Relaxed point defects in Si2Al15Ga16As31 (P1)

Each is one defect in a periodic cell, named by the atoms that it adds and removes. Nearby atoms may have rearranged, and its site needn't be the most stable one. Unless it was free, the lattice is the bulk crystal's, which may come from another functional.

One Ga vacancy (Al15As31Ga15Si2, charge +1), loosely relaxed in r2SCAN:
63
Lattice="11.3299 -0.0022 -0.0022 -0.0022 11.3355 0.0001 -0.0022 0.0001 11.3408" pbc="T T T"
Si 0.044 0.022 0.015
Al 5.655 0.013 0
Ga 8.49 2.825 0.018
Al 0.048 5.623 0.02
Ga 2.848 8.475 0.045
Ga 2.898 2.846 0.094
Al 5.565 5.56 0.099
Si 1.409 1.391 1.361
As 7.044 1.446 1.427
As 9.901 4.254 1.411
As 7.065 7.062 1.403
As 4.256 9.922 1.421
As 9.945 9.947 1.363
As 1.458 7.046 1.457
As 3.938 4.478 1.661
Al 5.56 2.925 2.746
Ga 2.78 0.012 2.771
Ga 8.502 0.045 2.797
Al 0.039 2.824 2.761
Ga 8.492 5.667 2.825
Al 0.047 8.491 2.828
Al 5.643 8.463 2.806
As 4.24 1.412 4.201
As 7.067 4.235 4.218
As 1.43 4.271 4.217
As 9.918 7.085 4.227
As 7.09 9.915 4.237
As 9.93 1.432 4.263
As 4.221 7.07 4.251
As 1.437 9.91 4.251
Ga 5.667 0.004 5.647
Al 2.868 2.848 5.625
Ga 5.657 5.635 5.632
Ga 0.021 5.662 5.642
Al 8.509 8.481 5.647
Ga 0.018 11.321 5.643
Al 8.493 2.834 5.662
Al 2.839 8.49 5.67
As 1.413 1.422 7.062
As 7.089 1.413 7.086
As 4.258 4.246 7.091
As 9.915 4.239 7.096
As 1.42 7.081 7.089
As 7.081 7.088 7.082
As 4.247 9.926 7.103
As 9.914 9.914 7.077
Al 2.852 0.04 8.521
Ga 0.039 2.83 8.512
Ga 5.674 2.824 8.511
Al 8.483 5.632 8.523
Al 2.833 5.662 8.506
Ga 5.662 8.479 8.509
Ga 11.324 8.478 8.49
Al 8.497 11.302 8.503
As 4.253 1.439 9.929
As 1.455 4.228 9.939
As 4.243 7.063 9.945
As 9.929 7.078 9.93
As 1.366 9.937 9.945
As 7.063 9.914 9.93
As 9.946 1.376 9.952
As 7.058 4.249 9.951
Ga 8.489 8.481 11.315

One Ga vacancy (Al15As31Ga15Si2, charge -1), relaxed in r2SCAN:
63
Lattice="11.3299 -0.0022 -0.0022 -0.0022 11.3355 0.0001 -0.0022 0.0001 11.3408" pbc="T T T"
Al 0.024 5.649 0.025
Al 5.663 5.672 0.013
Si 0.039 11.256 0.038
Ga 2.9 2.701 0.06
Ga 8.504 2.806 0.059
Ga 2.921 8.567 0.093
Al 5.598 11.254 0.073
Si 1.364 1.346 1.394
As 7.039 1.418 1.43
As 4.27 4.227 1.431
As 9.94 4.227 1.44
As 1.423 7.098 1.415
As 7.055 7.118 1.436
As 9.918 9.904 1.382
As 4.031 10.141 1.559
Al 5.56 8.618 2.748
Ga 8.484 0.027 2.829
Ga 2.831 5.662 2.826
Ga 8.497 5.681 2.833
Al 0.005 2.773 2.899
Al 5.637 2.816 2.932
Al 0.047 8.529 2.882
As 4.144 1.348 4.121
As 1.461 10.096 4.056
As 4.237 7.127 4.224
As 7.056 9.922 4.229
As 9.881 1.405 4.302
As 1.444 4.226 4.267
As 7.096 4.273 4.263
As 9.912 7.094 4.254
Ga 5.614 0.083 5.596
Al 2.93 2.791 5.626
Al 2.776 8.608 5.552
Ga 0.023 11.259 5.617
Al 8.491 2.847 5.695
Ga 0.017 5.661 5.663
Ga 5.649 5.689 5.653
Al 8.474 8.507 5.656
As 1.434 1.395 7.037
As 7.1 1.412 7.106
As 9.939 4.233 7.12
As 4.249 4.265 7.096
As 1.437 7.11 7.062
As 7.074 7.085 7.085
As 4.227 9.936 7.051
As 9.895 9.912 7.089
Al 2.827 0.021 8.497
Ga 0.072 2.788 8.507
Ga 5.676 2.835 8.498
Al 2.843 5.668 8.519
Al 8.496 5.657 8.508
Ga 5.636 8.506 8.486
Ga 11.307 8.48 8.485
Al 8.493 11.298 8.527
As 4.3 1.384 9.904
As 7.099 4.234 9.945
As 4.233 7.097 9.93
As 9.922 7.055 9.929
As 1.388 9.904 9.94
As 7.045 9.921 9.927
As 9.979 1.362 9.989
As 1.444 4.202 9.971
Ga 8.469 8.483 11.301

One Ga vacancy (Al15As31Ga15Si2, charge -3), relaxed in r2SCAN:
63
Lattice="11.3299 -0.0022 -0.0022 -0.0022 11.3355 0.0001 -0.0022 0.0001 11.3408" pbc="T T T"
Si 0.028 0.018 0.032
Al 5.652 -0.001 0
Ga 2.792 2.747 0.002
Ga 8.498 2.817 0.025
Al 5.666 5.67 0.016
Ga 2.847 8.516 0.022
Si 1.383 1.37 1.377
As 7.057 1.423 1.441
As 4.239 4.231 1.387
As 9.909 4.256 1.431
As 1.409 7.085 1.423
As 7.065 7.117 1.437
As 4.255 9.918 1.447
As 9.926 9.968 1.391
Ga 2.821 0.102 2.816
Al 0 2.785 2.811
Ga 2.849 5.652 2.837
Ga 8.473 5.668 2.842
Al 5.557 2.786 2.891
Al 0.016 8.529 2.85
Al 5.725 8.578 2.917
Ga 8.418 11.29 2.913
As 1.41 4.233 4.243
As 4.341 1.271 4.312
As 9.889 1.427 4.267
As 7.076 4.214 4.253
As 4.241 7.105 4.26
As 9.889 7.114 4.254
As 1.453 9.914 4.256
As 6.93 10.076 4.401
Al 2.912 2.766 5.553
Al 8.409 8.571 5.6
Ga -0.003 5.667 5.652
Ga 5.664 5.66 5.662
Al 2.873 8.551 5.748
Ga 0.001 11.327 5.655
Al 8.449 2.775 5.753
As 7.021 1.288 6.984
As 4.348 10.007 6.981
As 1.462 1.402 7.054
As 4.263 4.206 7.071
As 9.918 4.241 7.091
As 1.42 7.074 7.083
As 7.077 7.095 7.085
As 9.889 9.916 7.079
Ga 5.777 2.756 8.433
Ga 5.576 8.543 8.446
Al 2.903 11.28 8.444
Al 8.455 0.047 8.458
Ga 0.052 2.809 8.487
Al 2.853 5.644 8.479
Al 8.488 5.665 8.494
Ga 11.316 8.505 8.484
As 4.272 1.418 9.883
As 9.954 1.36 9.947
As 7.085 4.249 9.931
As 1.433 4.252 9.915
As 4.242 7.072 9.921
As 9.911 7.081 9.917
As 7.062 9.922 9.898
As 1.378 9.963 9.944
Al -0.002 5.656 11.337
Ga 8.483 8.517 11.32

One Ga vacancy (Al15As31Ga15Si2, charge -2, atomic moments summing to 0.5 μB), relaxed in r2SCAN:
63
Lattice="11.3299 -0.0022 -0.0022 -0.0022 11.3355 0.0001 -0.0022 0.0001 11.3408" pbc="T T T"
Si 0.031 0 0.038
Ga 2.816 2.737 0.003
Ga 8.51 2.819 0.016
Al 5.677 5.668 0.018
Ga 2.842 8.505 0.017
Si 1.39 1.381 1.382
As 7.088 1.401 1.422
As 4.243 4.218 1.403
As 9.915 4.251 1.432
As 1.416 7.076 1.426
As 7.074 7.114 1.432
As 4.275 9.895 1.431
As 9.929 9.955 1.39
Al -0.002 2.782 2.822
Ga 2.856 5.654 2.845
Ga 8.489 5.677 2.836
Al 0.011 8.51 2.844
Ga 2.798 11.328 2.789
Al 5.672 2.815 2.856
Al 5.74 8.566 2.918
Ga 8.431 11.274 2.913
As 4.217 1.397 4.213
As 1.408 4.238 4.242
As 9.887 1.421 4.266
As 7.104 4.233 4.267
As 4.246 7.106 4.258
As 9.89 7.112 4.26
As 1.436 9.892 4.267
As 6.914 10.092 4.396
Al 8.401 8.577 5.592
Al 2.853 2.819 5.655
Ga 5.664 5.668 5.661
Ga 11.324 5.669 5.664
Ga 11.322 11.326 5.651
Al 8.468 2.784 5.752
Al 2.871 8.533 5.751
As 7.007 1.317 6.974
As 4.326 10.021 6.967
As 1.44 1.388 7.079
As 4.272 4.23 7.094
As 9.921 4.244 7.102
As 1.417 7.076 7.095
As 7.077 7.1 7.079
As 9.884 9.913 7.071
Al 8.444 0.032 8.443
Ga 5.765 2.766 8.443
Ga 5.584 8.549 8.429
Ga 0.045 2.815 8.502
Al 2.844 5.651 8.497
Al 8.486 5.669 8.496
Ga 11.308 8.504 8.487
Al 2.894 11.278 8.455
As 4.275 1.412 9.88
As 9.954 1.355 9.944
As 1.439 4.242 9.931
As 7.088 4.246 9.931
As 4.246 7.078 9.92
As 9.911 7.078 9.918
As 7.058 9.919 9.888
As 1.377 9.955 9.947
Al 0.001 5.653 11.34
Ga 8.484 8.515 11.311
Al 5.652 11.333 11.33

One Al vacancy (Al14As31Ga16Si2, charge +1), relaxed in r2SCAN:
63
Lattice="11.3299 -0.0022 -0.0022 -0.0022 11.3355 0.0001 -0.0022 0.0001 11.3408" pbc="T T T"
Ga 8.584 2.792 0.011
Al 11.311 5.631 0.042
Si 0.281 0.108 0.151
As 4.264 9.876 1.337
As 10.005 9.97 1.312
As 7.114 1.399 1.4
As 4.243 4.238 1.43
As 1.414 7.075 1.399
As 7.109 7.07 1.391
As 9.974 4.171 1.502
Si 0.206 2.642 2.649
Ga 8.578 0.008 2.797
Al 5.694 2.805 2.804
Ga 2.773 5.639 2.836
Ga 8.506 5.628 2.825
Al 5.681 8.471 2.808
Al 11.308 8.486 2.787
Ga 2.958 11.133 2.929
As 4.22 1.434 4.213
As 9.97 1.498 4.181
As 1.319 4.203 4.203
As 7.075 4.229 4.238
As 4.24 7.062 4.218
As 9.903 7.075 4.227
As 1.366 9.896 4.245
As 7.109 9.918 4.195
Ga 11.307 0.035 5.638
Al 2.782 2.84 5.635
Al 8.514 2.83 5.642
Ga 11.315 5.645 5.649
Ga 5.661 5.654 5.646
Al 2.842 8.477 5.65
Al 8.49 8.49 5.642
Ga 5.672 11.303 5.634
As 1.42 1.401 7.066
As 7.119 1.38 7.059
As 4.243 4.223 7.056
As 9.914 4.219 7.092
As 1.415 7.064 7.059
As 7.089 7.06 7.062
As 4.239 9.907 7.067
As 9.918 9.905 7.052
Ga 5.709 2.819 8.448
Ga 11.32 2.767 8.499
Al 8.494 5.639 8.496
Al 2.844 5.657 8.469
Ga 5.669 8.479 8.468
Ga 11.32 8.462 8.471
Al 2.792 11.299 8.486
Al 8.534 11.293 8.513
As 4.279 1.353 9.867
As 1.377 4.248 9.9
As 7.116 4.199 9.929
As 9.925 7.038 9.909
As 4.254 7.064 9.892
As 1.341 9.912 9.917
As 7.084 9.893 9.899
As 10.019 1.307 9.993
Ga 3.031 2.991 11.102
Al 5.688 5.655 11.309
Ga 2.802 8.476 11.28
Ga 8.535 8.496 11.296
Al 5.705 11.326 11.328

One Al vacancy (Al14As31Ga16Si2, charge -1, atomic moments summing to 1.1 μB), relaxed in r2SCAN:
63
Lattice="11.3299 -0.0022 -0.0022 -0.0022 11.3355 0.0001 -0.0022 0.0001 11.3408" pbc="T T T"
Si 0.031 0.044 0.001
Al 5.655 0.006 -0.002
Ga 2.809 2.785 0.005
Si 1.385 1.386 1.387
As 7.089 1.432 1.398
As 4.247 4.243 1.364
As 9.905 4.243 1.398
As 1.432 7.079 1.407
As 7.053 7.07 1.368
As 4.266 9.909 1.422
As 9.955 9.957 1.365
Ga 2.79 0.011 2.757
Ga 8.503 0.029 2.819
Al 5.661 2.85 2.807
Al 11.326 2.81 2.794
Ga 2.856 5.625 2.808
Ga 8.479 5.669 2.776
Al 0.038 8.507 2.818
Al 5.69 8.481 2.806
As 4.23 1.406 4.223
As 1.405 4.237 4.244
As 7.089 4.252 4.235
As 4.256 7.077 4.235
As 9.912 7.098 4.226
As 7.096 9.915 4.237
As 9.905 1.433 4.262
As 1.437 9.914 4.252
Ga 5.681 0.014 5.665
Al 2.85 2.844 5.66
Al 8.487 2.838 5.684
Ga 5.666 5.663 5.665
Ga 11.324 5.651 5.672
Al 2.846 8.487 5.664
Al 8.49 8.486 5.668
Ga 0.001 11.332 5.655
As 1.424 1.42 7.074
As 7.085 1.428 7.108
As 4.268 4.24 7.101
As 9.887 4.256 7.116
As 1.431 7.089 7.102
As 7.092 7.062 7.097
As 4.239 9.918 7.094
As 9.908 9.914 7.082
Al 2.843 0.031 8.518
Ga 0.015 2.837 8.506
Al 2.877 5.669 8.536
Ga 5.651 8.456 8.523
Ga 11.308 8.486 8.506
Al 8.494 11.322 8.509
Ga 5.759 2.911 8.576
Al 8.409 5.584 8.59
As 4.275 1.44 9.902
As 1.429 4.253 9.919
As 9.899 7.059 9.908
As 7.069 9.915 9.917
As 1.37 9.952 9.949
As 9.933 1.393 9.953
As 4.297 7.045 9.99
As 6.901 4.418 10.119
Ga 8.43 2.911 11.27
Al -0.002 5.664 11.338
Ga 2.868 8.49 11.33
Ga 8.482 8.478 11.319

One Al vacancy (Al14As31Ga16Si2, charge -3), relaxed in r2SCAN:
63
Lattice="11.3299 -0.0022 -0.0022 -0.0022 11.3355 0.0001 -0.0022 0.0001 11.3408" pbc="T T T"
Si 0.022 0.036 0.021
Ga 2.769 2.783 0.005
Si 1.372 1.395 1.381
As 7.066 1.408 1.425
As 4.246 4.237 1.387
As 9.914 4.26 1.399
As 1.414 7.076 1.413
As 7.099 7.081 1.375
As 4.262 9.906 1.419
As 9.941 9.95 1.367
Ga 2.77 0.018 2.765
Ga 8.513 0.032 2.839
Al 5.654 2.846 2.842
Al 11.317 2.815 2.808
Ga 2.837 5.644 2.827
Ga 8.498 5.668 2.824
Al 0.012 8.502 2.836
Al 5.685 8.477 2.811
As 4.226 1.409 4.24
As 4.244 7.085 4.239
As 7.093 9.911 4.233
As 9.89 1.453 4.289
As 1.399 4.25 4.252
As 7.084 4.248 4.263
As 9.909 7.094 4.261
As 1.42 9.913 4.258
Ga 5.673 0.011 5.671
Al 2.835 2.85 5.675
Ga 11.249 5.581 5.739
Ga 5.721 5.743 5.703
Al 8.423 8.449 5.712
Al 2.825 8.49 5.677
Ga 11.312 11.332 5.672
Al 8.552 2.917 5.76
As 1.406 1.428 7.09
As 7.093 1.434 7.101
As 4.274 4.255 7.088
As 1.401 7.084 7.088
As 4.233 9.921 7.097
As 9.907 9.89 7.09
As 7.215 6.944 7.168
As 9.73 4.424 7.274
Ga 11.269 2.914 8.425
Ga 5.74 8.427 8.39
Al 2.828 0.033 8.51
Al 2.83 5.666 8.498
Al 8.5 11.314 8.511
Ga 5.721 2.882 8.583
Ga 11.264 8.431 8.576
As 7.231 4.334 9.791
As 9.812 6.933 9.777
As 4.254 1.419 9.919
As 1.403 4.259 9.914
As 4.281 7.075 9.897
As 7.083 9.883 9.908
As 9.943 1.399 9.957
As 1.372 9.954 9.95
Ga 8.598 8.424 11.233
Ga 8.419 2.886 11.323
Al 5.734 5.574 11.269
Al 11.279 5.728 11.278
Ga 2.85 8.485 11.337
Al 5.669 11.315 11.319

One Al vacancy (Al14As31Ga16Si2, charge -2, atomic moments summing to 0.5 μB), relaxed in r2SCAN:
63
Lattice="11.3299 -0.0022 -0.0022 -0.0022 11.3355 0.0001 -0.0022 0.0001 11.3408" pbc="T T T"
Si 0.031 0.045 0.002
Al 11.326 5.659 -0.001
Ga 8.44 8.437 0.03
As 6.998 6.968 1.32
Si 1.393 1.385 1.385
As 7.09 1.426 1.401
As 4.232 4.218 1.386
As 9.896 4.264 1.421
As 1.435 7.089 1.397
As 4.277 9.876 1.41
As 9.954 9.949 1.353
Ga 2.818 0.006 2.739
Ga 8.511 0.023 2.819
Al 11.328 2.817 2.785
Al 5.678 2.857 2.819
Ga 2.858 5.645 2.811
Ga 8.474 5.753 2.783
Al 5.752 8.445 2.77
Al 0.041 8.513 2.818
As 4.24 1.413 4.222
As 1.406 4.241 4.242
As 7.107 4.27 4.236
As 4.272 7.093 4.23
As 9.929 7.109 4.246
As 1.447 9.924 4.241
As 7.093 9.915 4.234
As 9.909 1.438 4.262
Ga 5.681 0.011 5.665
Al 8.486 2.844 5.685
Al 2.854 2.852 5.658
Ga 5.664 5.662 5.668
Ga 11.326 5.668 5.672
Al 2.847 8.496 5.658
Al 8.489 8.492 5.673
Ga 0.004 11.332 5.654
As 1.424 1.426 7.073
As 7.084 1.427 7.11
As 4.249 4.256 7.106
As 9.886 4.263 7.119
As 1.42 7.095 7.083
As 7.079 7.077 7.102
As 4.242 9.92 7.092
As 9.903 9.922 7.089
Al 2.837 0.027 8.514
Ga 0.014 2.844 8.51
Al 2.876 5.744 8.534
Ga 11.308 8.49 8.507
Al 8.48 11.314 8.526
Ga 5.747 2.914 8.566
Al 8.405 5.603 8.591
Ga 5.59 8.427 8.551
As 4.271 1.434 9.901
As 1.433 4.274 9.904
As 9.894 7.071 9.92
As 7.057 9.888 9.924
As 9.927 1.397 9.96
As 4.342 6.953 10.027
As 1.372 9.952 9.957
As 6.9 4.408 10.107
Ga 2.799 2.793 11.334
Ga 8.433 2.925 11.283
Ga 2.901 8.446 11.272
Al 5.651 11.329 11.339

One Si vacancy (Al15As31Ga16Si, charge +2), relaxed in r2SCAN:
63
Lattice="11.3299 -0.0022 -0.0022 -0.0022 11.3355 0.0001 -0.0022 0.0001 11.3408" pbc="T T T"
Al 0.003 5.698 0.009
Si 0.178 0.152 0.156
As 9.977 9.969 1.329
As 7.085 1.41 1.409
As 4.243 4.246 1.438
As 9.891 4.258 1.368
As 1.414 7.096 1.413
As 7.092 7.091 1.405
As 4.263 9.889 1.362
Al 5.686 2.82 2.82
Ga 2.826 5.698 2.821
Ga 8.476 5.673 2.839
Al 5.671 8.483 2.834
Al 11.309 8.505 2.797
Ga 8.506 11.311 2.779
Ga 3.012 11.111 3.001
Al 11.071 3.073 3.071
As 4.238 1.442 4.247
As 7.074 4.241 4.244
As 4.248 7.081 4.25
As 9.903 7.092 4.233
As 7.088 9.915 4.221
As 9.889 1.375 4.263
As 1.443 4.274 4.263
As 1.373 9.897 4.263
Ga 0.002 0.001 5.697
Al 2.816 2.828 5.69
Al 8.476 2.836 5.679
Ga 5.667 5.664 5.663
Ga 11.306 5.687 5.685
Al 2.836 8.482 5.678
Al 8.481 8.495 5.657
Ga 5.674 11.311 5.671
As 1.414 1.411 7.087
As 7.096 1.399 7.096
As 4.245 4.248 7.077
As 9.906 4.232 7.094
As 1.4 7.097 7.099
As 7.079 7.077 7.076
As 4.231 9.912 7.09
As 9.899 9.909 7.073
Ga 5.677 2.838 8.473
Ga 11.313 2.792 8.502
Al 2.836 5.674 8.485
Al 8.482 5.656 8.495
Ga 5.66 8.487 8.487
Ga 11.293 8.51 8.511
Al 2.793 11.317 8.506
Al 8.51 11.298 8.522
As 4.272 1.365 9.887
As 7.085 4.226 9.918
As 1.37 4.264 9.903
As 4.235 7.085 9.91
As 9.908 7.064 9.906
As 7.071 9.9 9.911
As 9.981 1.337 9.973
As 1.331 9.973 9.972
Ga 3.021 3.006 11.107
Ga 8.504 2.782 11.312
Al 5.671 5.673 11.317
Ga 2.792 8.503 11.305
Ga 8.513 8.503 11.3
Al 5.693 11.331 11.336

One Si vacancy (Al15As31Ga16Si, charge +4), relaxed in r2SCAN:
63
Lattice="11.3299 -0.0022 -0.0022 -0.0022 11.3355 0.0001 -0.0022 0.0001 11.3408" pbc="T T T"
Al 5.69 0.001 0
Ga 8.448 2.826 0.043
Al 0.004 5.686 0.011
Ga 2.829 8.444 0.022
As 7.052 1.42 1.422
As 9.895 4.266 1.381
As 1.413 7.075 1.417
As 7.102 7.099 1.432
As 4.262 9.899 1.368
As 9.909 9.941 1.388
As 4.281 4.291 1.456
Ga 8.452 0.045 2.827
Al 5.692 2.845 2.845
Ga 2.838 5.715 2.834
Al 0.027 8.482 2.815
Al 5.675 8.493 2.84
Ga 8.486 5.684 2.858
Al 11.037 3.143 3.14
Ga 3.137 11.06 3.125
As 9.921 7.102 4.24
As 7.091 9.918 4.235
As 9.894 1.388 4.273
As 4.285 1.459 4.298
As 1.469 4.282 4.269
As 7.085 4.257 4.259
As 4.258 7.091 4.257
As 1.383 9.911 4.267
Ga 0.002 0.005 5.689
Al 2.832 2.843 5.705
Al 8.48 2.853 5.692
Ga 5.671 5.672 5.671
Ga 11.321 5.692 5.683
Al 2.847 8.492 5.681
Al 8.485 8.491 5.657
Ga 5.71 11.328 5.701
As 1.417 1.41 7.066
As 7.104 1.425 7.11
As 9.92 4.248 7.095
As 4.255 4.258 7.09
As 1.431 7.089 7.087
As 7.085 7.08 7.08
As 4.248 9.92 7.092
As 9.903 9.917 7.065
Ga 11.255 8.444 8.441
Al 2.818 0.023 8.465
Ga 0.037 2.823 8.453
Ga 5.677 2.843 8.484
Al 2.844 5.679 8.493
Al 8.483 5.656 8.493
Ga 5.661 8.483 8.481
Al 8.464 11.275 8.482
As 4.269 1.369 9.895
As 9.924 1.407 9.939
As 7.087 4.236 9.923
As 1.38 4.264 9.911
As 4.252 7.086 9.914
As 9.914 7.056 9.912
As 1.392 9.911 9.929
As 7.057 9.906 9.917
Si 11.038 11.034 11.035
Ga 3.139 3.12 11.055
Al 5.699 5.696 11.335
Ga 8.456 8.451 11.264

One Si vacancy (Al15As31Ga16Si, charge -2), relaxed in r2SCAN:
63
Lattice="11.3299 -0.0022 -0.0022 -0.0022 11.3355 0.0001 -0.0022 0.0001 11.3408" pbc="T T T"
Al 0.053 5.619 0.043
Al 5.701 5.658 0.031
Si 0.054 11.222 0.043
Ga 2.948 2.7 0.067
Ga 8.547 2.776 0.076
Ga 2.948 8.544 0.112
Al 5.624 11.236 0.088
Ga 1.306 1.475 1.335
As 4.323 4.224 1.444
As 1.446 7.073 1.44
As 9.945 9.863 1.401
As 7.072 1.394 1.452
As 9.956 4.219 1.477
As 7.071 7.103 1.462
As 4.078 10.103 1.577
Ga 2.866 5.638 2.844
Ga 8.51 5.665 2.848
Al 5.58 8.596 2.77
Ga 8.515 11.331 2.848
Al 5.662 2.797 2.947
Al 0.087 8.513 2.922
Al 0.01 2.775 2.955
As 4.161 1.323 4.123
As 1.53 10.054 4.085
As 9.909 1.365 4.341
As 1.467 4.222 4.304
As 7.127 4.244 4.289
As 4.257 7.11 4.255
As 9.935 7.069 4.271
As 7.077 9.898 4.253
Ga 5.625 0.075 5.606
Al 2.956 2.766 5.643
Al 2.77 8.577 5.587
Ga 0.071 11.201 5.635
Al 8.523 2.811 5.718
Ga 0.051 5.65 5.69
Ga 5.666 5.665 5.668
Al 8.499 8.485 5.675
As 1.462 1.369 7.058
As 7.126 1.383 7.113
As 4.276 4.24 7.119
As 9.969 4.206 7.138
As 1.465 7.081 7.092
As 7.099 7.059 7.104
As 4.249 9.913 7.068
As 9.919 9.881 7.114
Ga 0.103 2.766 8.536
Ga 5.716 2.805 8.508
Al 2.859 5.649 8.537
Al 8.525 5.63 8.525
Ga 0.006 8.446 8.507
Ga 5.661 8.492 8.502
Al 2.854 11.333 8.525
Al 8.512 11.279 8.538
As 4.341 1.37 9.911
As 4.264 7.074 9.947
As 9.993 1.322 9.991
As 1.485 4.194 9.98
As 7.133 4.209 9.963
As 9.944 7.027 9.953
As 1.408 9.867 9.951
As 7.076 9.896 9.951
Ga 8.492 8.452 11.336

One Si vacancy (Al15As31Ga16Si, charge -4), relaxed in r2SCAN:
63
Lattice="11.3299 -0.0022 -0.0022 -0.0022 11.3355 0.0001 -0.0022 0.0001 11.3408" pbc="T T T"
Ga 2.689 2.698 0.109
Ga 8.528 8.511 0.07
Si 1.244 1.119 1.128
As 10.015 9.977 1.275
As 7.107 1.389 1.386
As 4.24 4.215 1.377
As 9.922 4.18 1.372
As 7.042 7.046 1.404
As 1.396 7.089 1.39
As 4.233 9.903 1.424
Al 0.109 2.631 2.634
Ga 2.699 0.11 2.699
Al 5.654 2.79 2.795
Ga 2.809 5.625 2.791
Ga 8.508 5.614 2.769
Al 5.641 8.483 2.815
Al 11.242 8.523 2.773
Ga 8.551 11.208 2.756
As 4.233 1.387 4.229
As 9.911 1.385 4.189
As 1.378 4.171 4.173
As 7.077 4.214 4.215
As 4.213 7.067 4.239
As 9.891 7.053 4.227
As 1.408 9.892 4.204
As 7.057 9.89 4.246
Al 2.807 2.804 5.637
Al 8.504 2.785 5.625
Ga 0.013 5.629 5.614
Ga 5.652 5.641 5.641
Ga 11.316 11.303 5.634
Al 2.783 8.493 5.663
Al 8.495 8.49 5.66
Ga 5.626 11.311 5.661
As 9.89 4.241 7.041
As 1.4 1.396 7.082
As 7.068 1.394 7.053
As 4.217 4.236 7.074
As 1.371 7.076 7.076
As 7.061 7.073 7.074
As 4.181 9.922 7.108
As 9.895 9.906 7.093
Al 8.523 0.054 8.525
Ga 5.654 2.803 8.491
Ga 11.234 2.774 8.515
Al 2.782 5.659 8.496
Al 8.5 5.663 8.492
Ga 5.638 8.507 8.505
Ga 0.094 8.609 8.592
Al 2.729 11.284 8.607
As 4.226 1.423 9.911
As 1.399 4.211 9.902
As 7.059 4.254 9.899
As 4.197 7.092 9.913
As 9.903 7.096 9.901
As 7.086 9.909 9.919
As 10.019 1.277 9.968
As 1.197 10.169 10.169
Ga 8.553 2.751 11.207
Al 11.309 5.644 11.305
Al 5.62 5.655 11.313
Ga 2.742 8.611 11.263
Al 5.635 11.32 11.329

One Si vacancy (Al15As31Ga16Si, charge +1, atomic moments summing to 0.4 μB), loosely relaxed in r2SCAN:
63
Lattice="11.3299 -0.0022 -0.0022 -0.0022 11.3355 0.0001 -0.0022 0.0001 11.3408" pbc="T T T"
Al 5.661 0.01 0.02
Ga 8.535 2.819 0.005
Al 11.299 5.677 0.026
Si 0.148 0.108 0.115
As 9.959 9.962 1.342
As 7.092 1.416 1.415
As 9.971 4.189 1.427
As 1.406 7.084 1.425
As 7.094 7.087 1.423
As 4.199 9.95 1.406
As 4.254 4.267 1.455
Ga 8.528 0.002 2.816
Al 0.154 2.713 2.76
Al 5.691 2.828 2.833
Ga 8.522 5.63 2.831
Al 5.647 8.51 2.828
Al 11.307 8.502 2.808
Ga 2.813 5.681 2.859
Ga 2.855 11.303 2.941
As 9.947 1.419 4.215
As 1.415 4.241 4.244
As 9.902 7.083 4.241
As 7.083 9.923 4.222
As 4.243 1.465 4.268
As 7.086 4.244 4.251
As 4.245 7.094 4.254
As 1.365 9.916 4.257
Al 8.517 2.828 5.647
Ga 11.293 0.003 5.673
Al 2.816 2.866 5.691
Ga 5.668 5.667 5.661
Ga 11.322 5.656 5.658
Al 2.834 8.505 5.672
Al 8.474 8.492 5.652
Ga 5.668 11.317 5.671
As 1.409 1.411 7.071
As 7.103 1.408 7.088
As 9.906 4.236 7.092
As 4.25 4.263 7.098
As 1.4 7.091 7.085
As 7.075 7.077 7.08
As 4.229 9.923 7.099
As 9.884 9.906 7.075
Ga 5.674 2.837 8.49
Ga 11.317 2.791 8.494
Al 2.835 5.684 8.502
Al 8.478 5.65 8.496
Ga 5.657 8.491 8.493
Ga 11.29 8.491 8.497
Al 2.785 11.331 8.508
Al 8.491 11.293 8.525
As 4.238 1.389 9.915
As 7.087 4.228 9.933
As 1.355 4.271 9.912
As 4.231 7.101 9.927
As 9.894 7.062 9.912
As 1.333 9.944 9.948
As 7.042 9.915 9.931
As 9.962 1.35 9.966
Ga 2.956 3.003 11.193
Al 5.672 5.681 11.323
Ga 2.788 8.513 11.338
Ga 8.493 8.504 11.302

One Si vacancy (Al15As31Ga16Si, charge +3, atomic moments summing to 0.4 μB), loosely relaxed in r2SCAN:
63
Lattice="11.3299 -0.0022 -0.0022 -0.0022 11.3355 0.0001 -0.0022 0.0001 11.3408" pbc="T T T"
Al 5.704 0.002 -0.001
Ga 8.485 2.81 0.002
Al 0.005 5.697 0.013
As 7.079 1.42 1.417
As 9.896 4.265 1.376
As 1.416 7.092 1.417
As 7.1 7.098 1.407
As 4.275 9.891 1.364
As 9.923 9.929 1.368
As 4.264 4.272 1.451
Ga 8.486 0.005 2.803
Al 5.695 2.834 2.833
Ga 2.831 5.712 2.828
Ga 8.476 5.682 2.843
Al 0 8.492 2.813
Al 5.681 8.482 2.838
Al 11.04 3.123 3.123
Ga 3.119 11.047 3.104
As 9.907 7.091 4.239
As 7.091 9.916 4.228
As 9.892 1.379 4.271
As 4.264 1.458 4.275
As 1.457 4.28 4.268
As 7.084 4.25 4.253
As 4.252 7.089 4.254
As 1.375 9.901 4.271
Ga 0.003 0.006 5.701
Al 2.822 2.837 5.702
Al 8.474 2.84 5.689
Ga 5.666 5.667 5.665
Ga 11.313 5.69 5.685
Al 2.837 8.483 5.685
Al 8.479 8.489 5.657
Ga 5.686 11.316 5.68
As 1.415 1.414 7.084
As 7.094 1.402 7.099
As 9.909 4.241 7.092
As 4.25 4.253 7.087
As 1.403 7.099 7.1
As 7.078 7.074 7.077
As 4.239 9.913 7.089
As 9.898 9.911 7.065
Al 2.809 -0.001 8.485
Ga 0.003 2.812 8.482
Ga 5.681 2.839 8.476
Al 2.837 5.682 8.485
Al 8.48 5.655 8.493
Ga 5.658 8.482 8.483
Ga 11.266 8.487 8.485
Al 8.482 11.281 8.497
As 4.277 1.363 9.888
As 9.925 1.38 9.93
As 7.084 4.232 9.92
As 1.373 4.27 9.904
As 4.241 7.085 9.913
As 9.91 7.056 9.908
As 1.373 9.925 9.933
As 7.06 9.901 9.91
Ga 3.117 3.099 11.047
Al 5.684 5.685 11.326
Ga 2.814 8.481 11.336
Ga 8.488 8.482 11.274
Si 11.253 11.254 11.257
